Relaxed structures from a DFT study of an adlayer of BH on Pt(111)

They can include metastable forms and reference structures, such as a clean host or a free molecule. Learned potentials proposed many of the starting structures, and made any amorphous part.

A slab (B15H15Pt76), relaxed in rev-vdW-DF2 with the first 38 atoms held:
106
Lattice="12.1874 0 0 -6.0937 10.5546 0 0 0 25" pbc="T T F"
Pt 0 0 6
Pt 4.811 0.555 6
Pt 9.622 1.111 6
Pt 2.245 1.667 6
Pt 7.056 2.222 6
Pt -0.321 2.777 6
Pt 4.49 3.333 6
Pt 9.301 3.889 6
Pt 1.924 4.444 6
Pt 6.735 5 6
Pt -0.641 5.555 6
Pt 4.169 6.111 6
Pt -3.207 6.666 6
Pt 1.604 7.222 6
Pt 6.414 7.777 6
Pt -0.962 8.333 6
Pt 3.849 8.888 6
Pt -3.528 9.444 6
Pt 1.283 9.999 6
Pt 3.207 0.37 8.283
Pt 8.018 0.926 8.283
Pt 0.641 1.481 8.283
Pt 5.452 2.037 8.283
Pt 10.263 2.592 8.283
Pt 2.886 3.148 8.283
Pt 7.697 3.703 8.283
Pt 0.321 4.259 8.283
Pt 5.132 4.814 8.283
Pt -2.245 5.37 8.283
Pt 2.566 5.925 8.283
Pt 7.377 6.481 8.283
Pt 0 7.036 8.283
Pt 4.811 7.592 8.283
Pt -2.566 8.147 8.283
Pt 2.245 8.703 8.283
Pt -5.132 9.258 8.283
Pt -0.321 9.814 8.283
Pt 4.49 10.369 8.283
Pt 1.613 0.187 10.57
Pt 6.409 0.729 10.572
Pt 11.223 1.315 10.589
Pt 3.845 1.862 10.588
Pt 8.648 2.4 10.589
Pt 1.276 2.981 10.592
Pt 6.086 3.508 10.593
Pt -1.293 4.09 10.571
Pt 3.528 4.634 10.624
Pt 8.338 5.196 10.572
Pt 0.97 5.747 10.586
Pt 5.772 6.29 10.585
Pt -1.609 6.867 10.601
Pt 3.224 7.413 10.591
Pt -4.154 7.966 10.599
Pt 0.637 8.515 10.572
Pt 5.47 9.08 10.571
Pt -1.929 9.62 10.599
Pt 2.902 10.185 10.59
Pt -0.003 0.033 12.954
Pt 4.794 0.539 12.967
Pt 2.205 1.675 12.951
Pt 7.034 2.17 13.011
Pt -0.358 2.816 13.007
Pt 9.265 3.864 12.955
Pt 6.734 4.958 12.951
Pt -0.644 5.572 12.966
Pt 1.633 7.238 12.954
Pt 6.436 7.765 12.959
Pt 3.899 8.889 13.007
Pt 1.316 9.976 12.957
Pt 9.619 1.106 13.064
Pt 4.473 3.309 13.078
Pt 1.912 4.456 13.076
Pt 4.188 6.106 13.073
Pt -3.21 6.629 13.084
Pt -0.936 8.339 13.086
Pt -3.547 9.455 13.082
B 1.515 0.301 14.375
B 7.955 0.847 14.382
B 5.454 1.926 14.388
B 10.23 2.673 14.38
B 2.811 3.036 14.402
B 0.226 4.3 14.386
B 5.253 4.798 14.4
B 8.269 5.041 14.376
B 2.512 6.029 14.401
B -1.545 6.777 14.414
B 4.904 7.64 14.381
B -4.262 7.939 14.41
B 0.792 8.527 14.378
B -1.892 9.713 14.415
B 4.581 10.345 14.379
H 1.488 0.329 15.572
H 7.926 0.822 15.578
H 5.463 1.88 15.584
H 10.221 2.716 15.576
H 2.796 2.999 15.598
H 0.181 4.318 15.582
H 5.293 4.805 15.596
H 8.253 5 15.572
H 2.491 6.06 15.597
H -1.52 6.743 15.61
H 4.943 7.672 15.577
H -4.304 7.933 15.606
H 0.834 8.53 15.574
H -1.881 9.75 15.611
H 4.622 10.33 15.575

A slab (B15H15Pt76), relaxed in rev-vdW-DF2 with the first 38 atoms held:
106
Lattice="12.1874 0 0 -6.0937 10.5546 0 0 0 25" pbc="T T F"
Pt 0 0 6
Pt 4.811 0.555 6
Pt 9.622 1.111 6
Pt 2.245 1.667 6
Pt 7.056 2.222 6
Pt -0.321 2.777 6
Pt 4.49 3.333 6
Pt 9.301 3.889 6
Pt 1.924 4.444 6
Pt 6.735 5 6
Pt -0.641 5.555 6
Pt 4.169 6.111 6
Pt -3.207 6.666 6
Pt 1.604 7.222 6
Pt 6.414 7.777 6
Pt -0.962 8.333 6
Pt 3.849 8.888 6
Pt -3.528 9.444 6
Pt 1.283 9.999 6
Pt 3.207 0.37 8.283
Pt 8.018 0.926 8.283
Pt 0.641 1.481 8.283
Pt 5.452 2.037 8.283
Pt 10.263 2.592 8.283
Pt 2.886 3.148 8.283
Pt 7.697 3.703 8.283
Pt 0.321 4.259 8.283
Pt 5.132 4.814 8.283
Pt -2.245 5.37 8.283
Pt 2.566 5.925 8.283
Pt 7.377 6.481 8.283
Pt 0 7.036 8.283
Pt 4.811 7.592 8.283
Pt -2.566 8.147 8.283
Pt 2.245 8.703 8.283
Pt -5.132 9.258 8.283
Pt -0.321 9.814 8.283
Pt 4.49 10.369 8.283
Pt 1.602 0.189 10.57
Pt 6.421 0.746 10.57
Pt 11.231 1.295 10.567
Pt 3.855 1.86 10.568
Pt 8.655 2.408 10.567
Pt 1.287 2.967 10.613
Pt 6.093 3.518 10.588
Pt -1.278 4.082 10.568
Pt 3.54 4.633 10.584
Pt 8.338 5.186 10.614
Pt 0.963 5.744 10.586
Pt 5.769 6.304 10.583
Pt -1.6 6.848 10.571
Pt 3.207 7.4 10.584
Pt -4.174 7.962 10.568
Pt 0.65 8.513 10.566
Pt 5.458 9.075 10.585
Pt -1.922 9.63 10.6
Pt 2.89 10.183 10.613
Pt 0.015 0.011 13.011
Pt 4.809 0.523 12.99
Pt 9.629 1.093 12.992
Pt 2.249 1.67 12.975
Pt 7.065 2.19 13.013
Pt -0.317 2.78 12.996
Pt 4.498 3.306 13.029
Pt 9.289 3.878 12.994
Pt 1.914 4.416 12.987
Pt 6.754 4.993 12.99
Pt -0.668 5.548 13.016
Pt 4.166 6.098 13.035
Pt -3.22 6.654 12.97
Pt 1.585 7.214 13.024
Pt 6.423 7.782 13.024
Pt -0.977 8.336 12.993
Pt 3.841 8.893 12.991
Pt -3.51 9.444 12.991
Pt 1.295 9.983 12.97
B 1.681 0.207 14.363
B 6.402 0.65 14.361
B 11.21 1.328 14.369
B 3.817 1.768 14.369
B 8.701 2.39 14.369
B 6.155 3.551 14.377
B -1.314 4.034 14.371
B 3.461 4.581 14.385
B 0.966 5.66 14.375
B 5.833 6.252 14.384
B -1.673 6.897 14.364
B 3.204 7.47 14.384
B -4.092 7.962 14.366
B 0.597 8.576 14.368
B 5.389 9.099 14.376
H 1.673 0.191 15.56
H 6.391 0.658 15.558
H 11.204 1.332 15.566
H 3.828 1.757 15.566
H 8.709 2.387 15.565
H 6.143 3.549 15.574
H -1.318 4.025 15.567
H 3.459 4.591 15.581
H 0.971 5.67 15.571
H 5.823 6.248 15.58
H -1.662 6.901 15.56
H 3.212 7.464 15.58
H -4.094 7.974 15.563
H 0.587 8.57 15.564
H 5.398 9.09 15.572

A slab (B15H15Pt76), relaxed in rev-vdW-DF2 with the first 38 atoms held:
106
Lattice="12.1874 0 0 -6.0937 10.5546 0 0 0 25" pbc="T T F"
Pt 0 0 6
Pt 4.811 0.555 6
Pt 9.622 1.111 6
Pt 2.245 1.667 6
Pt 7.056 2.222 6
Pt -0.321 2.777 6
Pt 4.49 3.333 6
Pt 9.301 3.889 6
Pt 1.924 4.444 6
Pt 6.735 5 6
Pt -0.641 5.555 6
Pt 4.169 6.111 6
Pt -3.207 6.666 6
Pt 1.604 7.222 6
Pt 6.414 7.777 6
Pt -0.962 8.333 6
Pt 3.849 8.888 6
Pt -3.528 9.444 6
Pt 1.283 9.999 6
Pt 3.207 0.37 8.283
Pt 8.018 0.926 8.283
Pt 0.641 1.481 8.283
Pt 5.452 2.037 8.283
Pt 10.263 2.592 8.283
Pt 2.886 3.148 8.283
Pt 7.697 3.703 8.283
Pt 0.321 4.259 8.283
Pt 5.132 4.814 8.283
Pt -2.245 5.37 8.283
Pt 2.566 5.925 8.283
Pt 7.377 6.481 8.283
Pt 0 7.036 8.283
Pt 4.811 7.592 8.283
Pt -2.566 8.147 8.283
Pt 2.245 8.703 8.283
Pt -5.132 9.258 8.283
Pt -0.321 9.814 8.283
Pt 4.49 10.369 8.283
Pt 1.61 0.204 10.588
Pt 6.402 0.741 10.586
Pt 11.204 1.304 10.585
Pt 3.85 1.858 10.638
Pt 8.653 2.424 10.57
Pt 1.285 2.956 10.589
Pt 6.086 3.526 10.587
Pt -1.289 4.082 10.597
Pt 3.538 4.625 10.584
Pt 8.35 5.195 10.595
Pt 0.957 5.729 10.571
Pt 5.79 6.32 10.584
Pt -1.601 6.845 10.595
Pt 3.217 7.412 10.572
Pt -4.151 7.97 10.569
Pt 0.651 8.499 10.586
Pt 5.449 9.086 10.57
Pt -1.914 9.642 10.59
Pt 2.883 10.181 10.572
Pt 7.04 2.219 12.948
Pt 12.163 0.012 12.967
Pt 9.585 1.097 12.986
Pt -0.342 2.757 12.975
Pt 1.926 4.428 12.955
Pt 6.733 5.023 12.965
Pt 4.193 6.113 12.96
Pt 1.631 7.188 12.987
Pt 6.423 7.81 12.984
Pt -0.934 8.319 12.97
Pt 3.847 8.881 13.041
Pt -3.525 9.445 12.954
Pt 1.28 9.971 12.966
Pt 4.817 0.536 13.104
Pt 2.225 1.655 13.109
Pt 4.492 3.345 13.102
Pt 9.282 3.876 13.057
Pt -0.63 5.537 13.057
Pt -3.2 6.68 13.056
B 3.157 0.248 14.421
B 0.489 1.456 14.394
B 5.572 2.046 14.415
B 8.579 2.339 14.367
B 2.813 3.237 14.419
B -1.241 3.977 14.4
B 5.194 4.945 14.385
B 8.234 5.189 14.395
B 1.049 5.702 14.371
B -1.544 6.933 14.398
B 3.227 7.323 14.369
B -4.189 8.049 14.37
B 5.507 9.123 14.37
B -0.231 9.688 14.389
B 2.813 10.202 14.371
H 3.139 0.196 15.616
H 0.443 1.444 15.59
H 5.628 2.052 15.61
H 8.542 2.305 15.563
H 2.784 3.28 15.615
H -1.228 3.958 15.596
H 5.21 4.994 15.581
H 8.207 5.181 15.591
H 1.09 5.685 15.567
H -1.539 6.955 15.595
H 3.231 7.288 15.565
H -4.2 8.087 15.566
H 5.531 9.133 15.567
H -0.198 9.654 15.586
H 2.786 10.213 15.567

A slab (B19H19Pt76), relaxed in rev-vdW-DF2 with the first 38 atoms held:
114
Lattice="12.1874 0 0 -6.0937 10.5546 0 0 0 25" pbc="T T F"
Pt 0 0 6
Pt 4.811 0.555 6
Pt 9.622 1.111 6
Pt 2.245 1.667 6
Pt 7.056 2.222 6
Pt -0.321 2.777 6
Pt 4.49 3.333 6
Pt 9.301 3.889 6
Pt 1.924 4.444 6
Pt 6.735 5 6
Pt -0.641 5.555 6
Pt 4.169 6.111 6
Pt -3.207 6.666 6
Pt 1.604 7.222 6
Pt 6.414 7.777 6
Pt -0.962 8.333 6
Pt 3.849 8.888 6
Pt -3.528 9.444 6
Pt 1.283 9.999 6
Pt 3.207 0.37 8.283
Pt 8.018 0.926 8.283
Pt 0.641 1.481 8.283
Pt 5.452 2.037 8.283
Pt 10.263 2.592 8.283
Pt 2.886 3.148 8.283
Pt 7.697 3.703 8.283
Pt 0.321 4.259 8.283
Pt 5.132 4.814 8.283
Pt -2.245 5.37 8.283
Pt 2.566 5.925 8.283
Pt 7.377 6.481 8.283
Pt 0 7.036 8.283
Pt 4.811 7.592 8.283
Pt -2.566 8.147 8.283
Pt 2.245 8.703 8.283
Pt -5.132 9.258 8.283
Pt -0.321 9.814 8.283
Pt 4.49 10.369 8.283
Pt 1.609 0.194 10.586
Pt 6.42 0.749 10.586
Pt 11.231 1.305 10.586
Pt 3.854 1.861 10.586
Pt 8.665 2.416 10.586
Pt 1.288 2.971 10.586
Pt 6.099 3.527 10.586
Pt -1.278 4.082 10.586
Pt 3.533 4.638 10.586
Pt 8.344 5.194 10.586
Pt 0.967 5.749 10.586
Pt 5.778 6.305 10.586
Pt -1.598 6.86 10.586
Pt 3.212 7.415 10.586
Pt -4.164 7.971 10.586
Pt 0.647 8.526 10.586
Pt 5.458 9.082 10.586
Pt -1.919 9.638 10.586
Pt 2.892 10.193 10.586
Pt 4.812 0.552 13.008
Pt 9.623 1.107 13.008
Pt 2.246 1.663 13.009
Pt 7.057 2.218 13.008
Pt -0.32 2.774 13.009
Pt 4.491 3.329 13.009
Pt 9.302 3.885 13.009
Pt 1.925 4.441 13.009
Pt 6.736 4.996 13.008
Pt -0.641 5.551 13.009
Pt 4.17 6.107 13.008
Pt -3.207 6.662 13.009
Pt 1.604 7.218 13.008
Pt 6.415 7.774 13.009
Pt -0.962 8.329 13.008
Pt 3.849 8.884 13.008
Pt -3.527 9.44 13.009
Pt 1.284 9.995 13.008
Pt -6.093 10.551 13.008
B 1.603 0.182 14.389
B 6.415 0.737 14.388
B 11.225 1.293 14.389
B 3.849 1.848 14.389
B 8.66 2.404 14.389
B 1.283 2.959 14.389
B 6.094 3.515 14.389
B -1.283 4.07 14.389
B 3.528 4.626 14.389
B 8.339 5.181 14.389
B 0.962 5.737 14.389
B 5.773 6.292 14.389
B -1.604 6.848 14.389
B 3.207 7.403 14.388
B -4.169 7.959 14.389
B 0.641 8.514 14.388
B 5.452 9.07 14.388
B -1.924 9.626 14.389
B 2.886 10.181 14.388
H 1.603 0.182 15.583
H 6.415 0.738 15.583
H 11.226 1.293 15.583
H 3.849 1.849 15.584
H 8.659 2.404 15.583
H 1.283 2.96 15.584
H 6.094 3.515 15.583
H -1.283 4.07 15.584
H 3.528 4.626 15.583
H 8.339 5.181 15.583
H 0.962 5.737 15.583
H 5.773 6.293 15.583
H -1.604 6.848 15.584
H 3.208 7.404 15.583
H -4.169 7.959 15.583
H 0.641 8.514 15.583
H 5.452 9.071 15.583
H -1.924 9.625 15.583
H 2.887 10.181 15.583

A slab (B19H19Pt76), relaxed in rev-vdW-DF2 with the first 38 atoms held:
114
Lattice="12.1874 0 0 -6.0937 10.5546 0 0 0 25" pbc="T T F"
Pt 0 0 6
Pt 4.811 0.555 6
Pt 9.622 1.111 6
Pt 2.245 1.667 6
Pt 7.056 2.222 6
Pt -0.321 2.777 6
Pt 4.49 3.333 6
Pt 9.301 3.889 6
Pt 1.924 4.444 6
Pt 6.735 5 6
Pt -0.641 5.555 6
Pt 4.169 6.111 6
Pt -3.207 6.666 6
Pt 1.604 7.222 6
Pt 6.414 7.777 6
Pt -0.962 8.333 6
Pt 3.849 8.888 6
Pt -3.528 9.444 6
Pt 1.283 9.999 6
Pt 3.207 0.37 8.283
Pt 8.018 0.926 8.283
Pt 0.641 1.481 8.283
Pt 5.452 2.037 8.283
Pt 10.263 2.592 8.283
Pt 2.886 3.148 8.283
Pt 7.697 3.703 8.283
Pt 0.321 4.259 8.283
Pt 5.132 4.814 8.283
Pt -2.245 5.37 8.283
Pt 2.566 5.925 8.283
Pt 7.377 6.481 8.283
Pt 0 7.036 8.283
Pt 4.811 7.592 8.283
Pt -2.566 8.147 8.283
Pt 2.245 8.703 8.283
Pt -5.132 9.258 8.283
Pt -0.321 9.814 8.283
Pt 4.49 10.369 8.283
Pt 1.611 0.195 10.592
Pt 6.423 0.75 10.593
Pt 11.233 1.306 10.592
Pt 3.857 1.861 10.592
Pt 8.668 2.417 10.593
Pt 1.291 2.972 10.592
Pt 6.102 3.528 10.593
Pt -1.275 4.083 10.593
Pt 3.536 4.639 10.593
Pt 8.347 5.194 10.593
Pt 0.97 5.75 10.593
Pt 5.781 6.305 10.593
Pt -1.596 6.861 10.593
Pt 3.215 7.416 10.593
Pt -4.162 7.972 10.593
Pt 0.649 8.527 10.593
Pt 5.46 9.083 10.593
Pt -1.916 9.639 10.593
Pt 2.894 10.194 10.593
Pt 12.184 0.002 13.014
Pt 4.809 0.56 13.014
Pt 9.621 1.114 13.014
Pt 2.242 1.669 13.014
Pt 7.056 2.226 13.014
Pt -0.322 2.781 13.014
Pt 4.489 3.335 13.014
Pt 9.301 3.894 13.014
Pt 1.923 4.446 13.014
Pt 6.734 5.003 13.014
Pt -0.643 5.56 13.014
Pt 4.167 6.111 13.014
Pt -3.21 6.671 13.014
Pt 1.601 7.224 13.014
Pt 6.41 7.779 13.014
Pt -0.965 8.338 13.014
Pt 3.845 8.889 13.014
Pt -3.532 9.447 13.014
Pt 1.281 10.003 13.014
B 3.205 0.372 14.392
B 8.017 0.927 14.392
B 0.639 1.482 14.391
B 5.453 2.038 14.392
B 10.262 2.594 14.392
B 2.885 3.149 14.391
B 7.697 3.706 14.392
B 0.318 4.261 14.392
B 5.13 4.815 14.392
B -2.246 5.374 14.392
B 2.563 5.927 14.392
B 7.375 6.482 14.392
B -0.003 7.04 14.392
B 4.807 7.592 14.392
B -2.568 8.151 14.392
B 2.242 8.704 14.392
B -5.135 9.259 14.392
B -0.323 9.817 14.392
B 4.487 10.37 14.392
H 3.206 0.371 15.586
H 8.018 0.927 15.587
H 0.64 1.481 15.586
H 5.454 2.038 15.586
H 10.262 2.593 15.586
H 2.886 3.148 15.586
H 7.698 3.705 15.587
H 0.319 4.261 15.586
H 5.131 4.814 15.586
H -2.246 5.374 15.587
H 2.563 5.927 15.586
H 7.375 6.482 15.587
H -0.002 7.04 15.587
H 4.808 7.591 15.587
H -2.568 8.15 15.587
H 2.242 8.704 15.587
H -5.134 9.258 15.586
H -0.322 9.816 15.587
H 4.487 10.369 15.586

A slab (B19H19Pt76), relaxed in rev-vdW-DF2 with the first 38 atoms held:
114
Lattice="12.1874 0 0 -6.0937 10.5546 0 0 0 25" pbc="T T F"
Pt 0 0 6
Pt 4.811 0.555 6
Pt 9.622 1.111 6
Pt 2.245 1.667 6
Pt 7.056 2.222 6
Pt -0.321 2.777 6
Pt 4.49 3.333 6
Pt 9.301 3.889 6
Pt 1.924 4.444 6
Pt 6.735 5 6
Pt -0.641 5.555 6
Pt 4.169 6.111 6
Pt -3.207 6.666 6
Pt 1.604 7.222 6
Pt 6.414 7.777 6
Pt -0.962 8.333 6
Pt 3.849 8.888 6
Pt -3.528 9.444 6
Pt 1.283 9.999 6
Pt 3.207 0.37 8.283
Pt 8.018 0.926 8.283
Pt 0.641 1.481 8.283
Pt 5.452 2.037 8.283
Pt 10.263 2.592 8.283
Pt 2.886 3.148 8.283
Pt 7.697 3.703 8.283
Pt 0.321 4.259 8.283
Pt 5.132 4.814 8.283
Pt -2.245 5.37 8.283
Pt 2.566 5.925 8.283
Pt 7.377 6.481 8.283
Pt 0 7.036 8.283
Pt 4.811 7.592 8.283
Pt -2.566 8.147 8.283
Pt 2.245 8.703 8.283
Pt -5.132 9.258 8.283
Pt -0.321 9.814 8.283
Pt 4.49 10.369 8.283
Pt 1.61 0.182 10.573
Pt 6.422 0.767 10.586
Pt 11.238 1.302 10.552
Pt 3.861 1.867 10.577
Pt 8.647 2.439 10.595
Pt 1.293 2.974 10.569
Pt 6.102 3.56 10.624
Pt -1.296 4.083 10.587
Pt 3.555 4.643 10.6
Pt 8.313 5.201 10.623
Pt 0.971 5.743 10.572
Pt 5.788 6.292 10.647
Pt -1.611 6.854 10.576
Pt 3.224 7.404 10.591
Pt -4.177 7.953 10.599
Pt 0.644 8.522 10.57
Pt 5.459 9.064 10.587
Pt -1.925 9.635 10.569
Pt 2.89 10.18 10.558
Pt 9.593 1.146 12.909
Pt 12.139 0.006 12.984
Pt 4.786 0.518 12.98
Pt 2.232 1.639 12.966
Pt 7.048 2.175 13
Pt -0.291 2.762 12.964
Pt 4.518 3.306 13.01
Pt 9.354 3.876 13.005
Pt 1.964 4.428 12.993
Pt -0.604 5.555 12.983
Pt -3.205 6.627 13.014
Pt 1.618 7.202 12.982
Pt -0.975 8.333 12.965
Pt 3.818 8.921 13.008
Pt -3.576 9.415 12.993
Pt 1.277 9.969 12.962
Pt 4.197 6.115 13.058
Pt 6.389 7.761 13.064
Pt 6.697 5.047 13.736
B 11.124 1.328 14.33
B 0.633 8.499 14.342
B 2.868 10.299 14.337
B 1.564 0.175 14.356
B 6.414 0.7 14.351
B 3.819 1.808 14.356
B 1.297 2.944 14.357
B -1.241 4.049 14.358
B 3.55 4.602 14.386
B 0.991 5.717 14.371
B -1.568 6.851 14.358
B 3.187 7.436 14.387
B -4.159 7.934 14.389
B 5.415 9.111 14.392
B -1.96 9.598 14.361
B 7.92 3.402 14.535
B 5.982 3.289 14.581
B 8.586 5.22 14.583
B 5.629 6.481 14.657
H 6.405 0.664 15.544
H 11.1 1.334 15.525
H 3.769 1.774 15.547
H -1.513 6.883 15.549
H 0.633 8.507 15.537
H 2.863 10.334 15.532
H 1.558 0.186 15.55
H 1.286 2.933 15.551
H 8.188 3.033 15.644
H -1.207 4.043 15.551
H 3.54 4.588 15.58
H 0.996 5.721 15.565
H 3.139 7.463 15.579
H -4.14 7.939 15.583
H 5.412 9.159 15.585
H -1.951 9.591 15.554
H 5.73 3.004 15.713
H 8.932 5.377 15.716
H 5.453 6.718 15.814

A slab (B22H22Pt76), relaxed in rev-vdW-DF2 with the first 38 atoms held:
120
Lattice="12.1874 0 0 -6.0937 10.5546 0 0 0 25" pbc="T T F"
Pt 0 0 6
Pt 4.811 0.555 6
Pt 9.622 1.111 6
Pt 2.245 1.667 6
Pt 7.056 2.222 6
Pt -0.321 2.777 6
Pt 4.49 3.333 6
Pt 9.301 3.889 6
Pt 1.924 4.444 6
Pt 6.735 5 6
Pt -0.641 5.555 6
Pt 4.169 6.111 6
Pt -3.207 6.666 6
Pt 1.604 7.222 6
Pt 6.414 7.777 6
Pt -0.962 8.333 6
Pt 3.849 8.888 6
Pt -3.528 9.444 6
Pt 1.283 9.999 6
Pt 3.207 0.37 8.283
Pt 8.018 0.926 8.283
Pt 0.641 1.481 8.283
Pt 5.452 2.037 8.283
Pt 10.263 2.592 8.283
Pt 2.886 3.148 8.283
Pt 7.697 3.703 8.283
Pt 0.321 4.259 8.283
Pt 5.132 4.814 8.283
Pt -2.245 5.37 8.283
Pt 2.566 5.925 8.283
Pt 7.377 6.481 8.283
Pt 0 7.036 8.283
Pt 4.811 7.592 8.283
Pt -2.566 8.147 8.283
Pt 2.245 8.703 8.283
Pt -5.132 9.258 8.283
Pt -0.321 9.814 8.283
Pt 4.49 10.369 8.283
Pt 11.241 1.298 10.549
Pt -1.287 4.11 10.533
Pt 3.226 7.398 10.547
Pt 2.902 10.187 10.532
Pt 6.433 0.759 10.611
Pt 3.842 1.861 10.627
Pt 8.63 2.437 10.579
Pt 1.303 2.955 10.587
Pt 6.079 3.499 10.645
Pt 3.547 4.6 10.591
Pt 8.328 5.218 10.567
Pt 0.961 5.749 10.567
Pt 5.794 6.292 10.569
Pt -1.616 6.892 10.623
Pt -4.15 7.991 10.647
Pt 0.614 8.503 10.591
Pt 5.501 9.077 10.573
Pt -1.952 9.597 10.556
Pt 1.63 0.182 10.675
Pt 4.732 0.394 12.723
Pt 9.551 1.157 12.876
Pt -0.429 2.847 12.874
Pt 9.265 3.968 12.891
Pt 4.247 5.99 12.907
Pt 1.691 7.201 12.945
Pt 3.945 8.85 12.922
Pt 1.353 9.91 12.885
Pt 12.165 0.019 13.01
Pt 1.93 4.449 12.976
Pt 6.746 4.907 12.96
Pt -0.65 5.704 12.965
Pt 6.518 7.792 13.026
Pt 2.116 1.683 13.131
Pt -3.158 6.847 13.08
Pt 6.985 1.983 13.398
Pt 4.457 3.142 13.48
Pt -0.867 8.434 13.755
Pt -3.575 9.58 14.076
B 2.957 10.173 14.238
B 11.112 1.37 14.267
B 8.744 2.522 14.342
B 1.063 3.103 14.341
B -1.331 4.164 14.27
B 8.364 5.249 14.311
B 0.968 5.761 14.332
B 5.806 6.264 14.308
B 3.359 7.34 14.277
B 3.488 4.725 14.427
B 5.481 9.059 14.368
B 6.219 3.661 14.518
B 1.05 8.476 14.479
B -1.624 6.689 14.578
B 1.236 0.457 14.701
B -4.28 7.773 14.688
B 4.75 1.405 14.784
B -0.897 10.293 14.872
B 3.205 2.053 14.976
B 6.443 1.123 15.301
H 2.994 10.216 15.432
H 11.04 1.436 15.455
H 8.949 2.582 15.517
H 0.853 3.205 15.507
H -1.327 4.112 15.46
H 8.365 5.168 15.501
H 0.957 5.794 15.526
H 5.744 6.239 15.499
H 3.397 7.347 15.469
B -2.023 9.101 15.463
B 3.613 0.26 15.571
H 3.398 4.915 15.602
H 1.353 8.54 15.635
H 5.451 9.064 15.562
H 0.185 10.349 15.602
H 6.315 3.799 15.704
H -1.703 6.37 15.722
H 0.914 0.74 15.812
H 5.442 1.837 15.839
H 7.735 7.401 15.809
H 2.811 2.652 15.925
H 7.168 1.283 16.247
H -2.12 8.475 16.47
H 3.285 0.345 16.724

A slab (B22H22Pt76), relaxed in rev-vdW-DF2 with the first 38 atoms held:
120
Lattice="12.1874 0 0 -6.0937 10.5546 0 0 0 25" pbc="T T F"
Pt 0 0 6
Pt 4.811 0.555 6
Pt 9.622 1.111 6
Pt 2.245 1.667 6
Pt 7.056 2.222 6
Pt -0.321 2.777 6
Pt 4.49 3.333 6
Pt 9.301 3.889 6
Pt 1.924 4.444 6
Pt 6.735 5 6
Pt -0.641 5.555 6
Pt 4.169 6.111 6
Pt -3.207 6.666 6
Pt 1.604 7.222 6
Pt 6.414 7.777 6
Pt -0.962 8.333 6
Pt 3.849 8.888 6
Pt -3.528 9.444 6
Pt 1.283 9.999 6
Pt 3.207 0.37 8.283
Pt 8.018 0.926 8.283
Pt 0.641 1.481 8.283
Pt 5.452 2.037 8.283
Pt 10.263 2.592 8.283
Pt 2.886 3.148 8.283
Pt 7.697 3.703 8.283
Pt 0.321 4.259 8.283
Pt 5.132 4.814 8.283
Pt -2.245 5.37 8.283
Pt 2.566 5.925 8.283
Pt 7.377 6.481 8.283
Pt 0 7.036 8.283
Pt 4.811 7.592 8.283
Pt -2.566 8.147 8.283
Pt 2.245 8.703 8.283
Pt -5.132 9.258 8.283
Pt -0.321 9.814 8.283
Pt 4.49 10.369 8.283
Pt 11.216 1.297 10.538
Pt -1.287 4.086 10.535
Pt 0.976 5.741 10.55
Pt 3.224 7.407 10.547
Pt -1.951 9.585 10.545
Pt 6.424 0.757 10.629
Pt 3.839 1.879 10.589
Pt 8.629 2.417 10.594
Pt 1.299 2.955 10.595
Pt 3.559 4.614 10.599
Pt 8.332 5.203 10.562
Pt 5.796 6.298 10.571
Pt -1.607 6.872 10.611
Pt -4.159 7.986 10.649
Pt 0.633 8.528 10.597
Pt 5.48 9.069 10.557
Pt 2.864 10.183 10.579
Pt 1.633 0.186 10.663
Pt 6.085 3.504 10.664
Pt 4.596 0.445 12.706
Pt 12.161 0.016 12.893
Pt 9.496 1.068 12.941
Pt -0.431 2.761 12.901
Pt 9.28 3.925 12.915
Pt -0.575 5.534 12.925
Pt 4.278 6.079 12.933
Pt 1.707 7.199 12.913
Pt 3.901 8.886 12.94
Pt 2.025 4.426 12.963
Pt 6.76 5.021 12.959
Pt -3.222 6.776 13.05
Pt 6.533 7.892 13.071
Pt -0.996 8.276 13.149
Pt 1.153 9.976 13.129
Pt 2.082 1.673 13.151
Pt 7.013 2.175 13.296
Pt 4.46 3.105 13.43
Pt -3.481 9.567 14.075
B 11.142 1.254 14.267
B 1.078 3.119 14.33
B -1.316 4.089 14.299
B 8.38 5.199 14.336
B 1.024 5.72 14.3
B 5.815 6.36 14.34
B 3.312 7.384 14.302
B 2.873 10.108 14.332
B 8.767 2.471 14.378
B 3.565 4.741 14.405
B -1.592 6.642 14.389
B 0.783 8.318 14.384
B 5.485 9.189 14.36
B 6.167 3.736 14.494
B -0.486 10.466 14.542
B -4.229 7.805 14.706
B 4.796 1.441 14.882
B 1.897 0.698 15.105
B -1.663 9.122 15.075
B 6.475 1.25 15.214
B 3.165 1.965 15.151
H 11.114 1.274 15.459
H 0.895 3.262 15.497
H -1.318 4.079 15.49
H 8.384 5.126 15.527
H 1.001 5.753 15.493
H 5.77 6.33 15.533
H 3.302 7.394 15.496
H 2.921 10.1 15.527
H 8.963 2.537 15.552
H 3.493 4.916 15.585
H -1.582 6.448 15.562
H 0.836 8.22 15.574
H 5.437 9.235 15.553
H -0.552 9.723 15.574
B 3.502 0.368 15.661
H 6.24 3.922 15.672
H 0.943 0.734 15.814
H 5.553 2.027 15.803
H 7.835 7.404 15.825
H 2.98 2.8 15.984
H -1.697 8.446 16.062
H 7.2 1.096 16.15
H 3.71 0.09 16.811
